Relaxed point defects in TaMg2Cu3O6 (C2/m)

Each is one defect in a periodic cell, named by the atoms that it adds and removes. Nearby atoms may have rearranged, and its site needn't be the most stable one. Unless it was free, the lattice is the bulk crystal's, which may come from another functional.

One Mg vacancy (Cu24Mg15O48Ta8, charge -2), relaxed in r2SCAN:
95
Lattice="10.6809 0 0.0254 -1.7964 9.2391 5.7215 -1.7964 -9.2391 5.7215" pbc="T T T"
O 4.477 -1.493 1.025
O 9.823 -1.52 1.021
O 1.721 0.005 1.044
O 7.046 -0.009 1.041
O 4.497 1.482 1.038
O 9.74 1.339 1.124
Cu 9.796 -4.548 2.841
Cu -0.888 -1.544 2.83
Cu 4.463 -4.614 2.883
Cu 1.777 -3.082 2.909
Cu 7.128 -3.081 2.858
Cu 4.442 -1.543 2.857
Cu 1.762 -0.006 2.873
Cu 7.127 -0.009 2.875
Cu 4.437 1.546 2.869
Cu 9.738 1.503 2.919
Cu 1.808 3.06 2.91
Cu 7.111 3.086 2.856
O 6.917 -6.107 4.621
O -0.737 -4.469 4.611
O 1.731 -6.117 4.705
O 4.498 -4.603 4.709
O 1.763 -3.117 4.738
O 7.096 -3.123 4.689
O -0.94 -1.467 4.675
O 4.398 -1.467 4.688
O 1.827 0.001 4.71
O 7.173 -0.013 4.712
O -0.925 1.5 4.722
O 4.399 1.491 4.703
O 1.726 3.13 4.737
O 7.079 3.123 4.687
O -0.825 4.619 4.725
O 4.485 4.62 4.693
O 1.726 6.095 4.717
O 7.061 6.098 4.668
Ta 3.546 -9.225 5.73
Ta -1.794 -9.136 5.717
Mg 0.849 -7.684 5.73
Mg 6.242 -7.685 5.73
Mg 3.546 -6.117 5.729
Ta 0.791 -4.67 5.741
Ta 6.302 -4.669 5.719
Mg -1.795 -3.118 5.718
Mg 3.546 -3.116 5.729
Mg 0.881 -1.572 5.723
Mg 6.211 -1.571 5.738
Ta -1.794 -0.019 5.718
Ta 3.547 -0.014 5.73
Mg 0.874 1.535 5.742
Mg 6.217 1.535 5.719
Mg -1.795 3.079 5.717
Mg 3.545 3.079 5.729
Ta 6.217 4.624 5.689
Mg -1.795 6.188 5.717
Mg 3.546 6.166 5.729
Mg 0.851 7.713 5.724
Mg 6.24 7.712 5.736
Ta 0.873 4.626 5.771
O 2.596 -4.602 6.75
O 5.329 -3.117 6.721
O 8.017 1.5 6.739
O 5.364 3.131 6.723
O 7.916 4.619 6.734
O 5.365 6.095 6.743
O 0.172 -6.106 6.839
O 5.361 -6.118 6.754
O 7.829 -4.471 6.847
O -0.004 -3.123 6.77
O 2.695 -1.466 6.772
O 8.032 -1.467 6.786
O -0.08 -0.013 6.751
O 5.266 0.002 6.751
O 2.693 1.491 6.755
O 0.012 3.124 6.772
O 2.608 4.621 6.765
O 0.031 6.1 6.791
Cu 5.314 -3.087 8.55
Cu -2.647 1.501 8.541
Cu 5.279 3.054 8.549
Cu -2.701 -4.554 8.617
Cu 2.631 -4.611 8.575
Cu -0.034 -3.084 8.602
Cu -2.702 -1.541 8.606
Cu 2.649 -1.542 8.602
Cu -0.037 -0.007 8.588
Cu 5.329 -0.006 8.587
Cu 2.656 1.549 8.589
Cu -0.018 3.092 8.602
O -2.649 1.34 10.336
O -2.732 -1.52 10.44
O 2.614 -1.493 10.434
O 0.045 -0.008 10.422
O 5.371 0.004 10.417
O 2.595 1.48 10.421
